Relaxed crystal structures

CsLiWO4 (Cm), relaxed in r2SCAN:
{"group": "Cm", "cell": {"a": 10.126, "b": 5.975, "c": 5.771, "beta": 124.47}, "sites": [["Cs", "2a", 0.5, 0, 0.5], ["Li", "2a", 0.2375, 0, 0.738], ["W", "2a", -0.0126, 0, -0.0125], ["O", "2a", 0.0589, 0, 0.7684], ["O", "2a", 0.1521, 0, 0.3461], ["O", "4b", 0.8681, 0.2424, 0.9159]]}

CsSi2BO6 (Cc), relaxed in r2SCAN:
{"group": "Cc", "cell": {"a": 8.67, "b": 15.163, "c": 4.876, "beta": 90.05}, "sites": [["Cs", "4a", 0, 0.8837, 0], ["Si", "4a", 0.023, 0.4381, 0.0013], ["Si", "4a", 0.8429, 0.2775, 0.0067], ["B", "4a", 0.1698, 0.275, 0.0037], ["O", "4a", 0.014, 0.2337, -0.0177], ["O", "4a", 0.1624, 0.3706, -0.0564], ["O", "4a", 0.8611, 0.3849, -0.0438], ["O", "4a", 0.0314, 0.475, 0.3124], ["O", "4a", 0.2261, 0.2635, 0.2867], ["O", "4a", 0.7756, 0.2669, 0.3126]]}

CsSi2BO6 (P1), relaxed in r2SCAN:
{"group": "P1", "cell": {"a": 5.071, "b": 5.166, "c": 5.459, "alpha": 103.6, "beta": 101.81, "gamma": 95.23}, "sites": [["Cs", "1a", 0.37, 0.36, 0.36], ["B", "1a", 0.1373, 0.6174, -0.1338], ["Si", "1a", -0.0962, 0.0348, 0.6839], ["Si", "1a", 0.7176, -0.1887, 0.0779], ["O", "1a", 0.7284, 0.0348, -0.0929], ["O", "1a", -0.0046, 0.6804, 0.078], ["O", "1a", 0.1055, 0.8135, 0.7093], ["O", "1a", 0.4322, 0.6153, -0.0416], ["O", "1a", 0.024, 0.3398, 0.7084], ["O", "1a", 0.7177, -0.0622, 0.3834]]}
